Relaxed point defects in Ti2Cu (I4/mmm)

Each is one defect in a periodic cell, named by the atoms that it adds and removes. Nearby atoms may have rearranged, and its site needn't be the most stable one. Unless it was free, the lattice is the bulk crystal's, which may come from another functional.

One Cu vacancy (Cu16Ti34), relaxed in r2SCAN:
50
Lattice="-4.3834 7.3057 -5.3406 -7.3057 -4.3834 -5.3406 -7.3057 -4.3834 5.3406" pbc="T T T"
Ti -13.131 1.482 -9.058
Ti -10.249 1.481 -9.058
Ti -14.585 0.024 -7.089
Ti -11.694 0.033 -7.115
Ti -8.791 0.027 -7.089
Ti -8.8 2.917 -7.115
Cu -15.91 -1.434 -5.341
Cu -13.152 -1.416 -5.341
Cu -10.283 -1.391 -5.341
Cu -7.333 -1.298 -5.341
Cu -13.137 1.485 -5.341
Cu -10.252 1.475 -5.341
Cu -7.351 1.46 -5.341
Cu -7.375 4.328 -5.341
Ti -8.746 -2.942 -3.717
Ti -5.864 -2.943 -3.717
Ti -14.605 -2.931 -3.629
Ti -11.695 -2.913 -3.629
Ti -14.585 0.024 -3.593
Ti -11.694 0.033 -3.566
Ti -8.791 0.027 -3.593
Ti -5.835 0.006 -3.629
Ti -8.8 2.917 -3.566
Ti -5.854 2.916 -3.629
Ti -10.195 -4.379 -1.774
Ti -7.306 -4.383 -1.774
Ti -7.301 -1.494 -1.774
Ti -13.141 -4.377 -1.712
Ti -13.159 -1.467 -1.712
Ti -10.204 -1.488 -1.748
Ti -4.41 -1.485 -1.748
Ti -7.299 1.452 -1.712
Ti -4.39 1.47 -1.712
Ti -13.131 1.482 -1.623
Ti -10.249 1.481 -1.623
Cu -11.619 -5.789 0
Cu -11.643 -2.921 0
Cu -8.743 -2.936 0
Cu -5.858 -2.947 0
Cu -11.662 -0.163 0
Cu -8.711 -0.07 0
Cu -5.843 -0.046 0
Cu -3.085 -0.027 0
Ti -10.204 -1.488 1.748
Ti -4.41 -1.485 1.748
Ti -10.195 -4.379 1.774
Ti -7.306 -4.383 1.774
Ti -7.301 -1.494 1.774
Ti -8.746 -2.942 3.717
Ti -5.864 -2.943 3.717
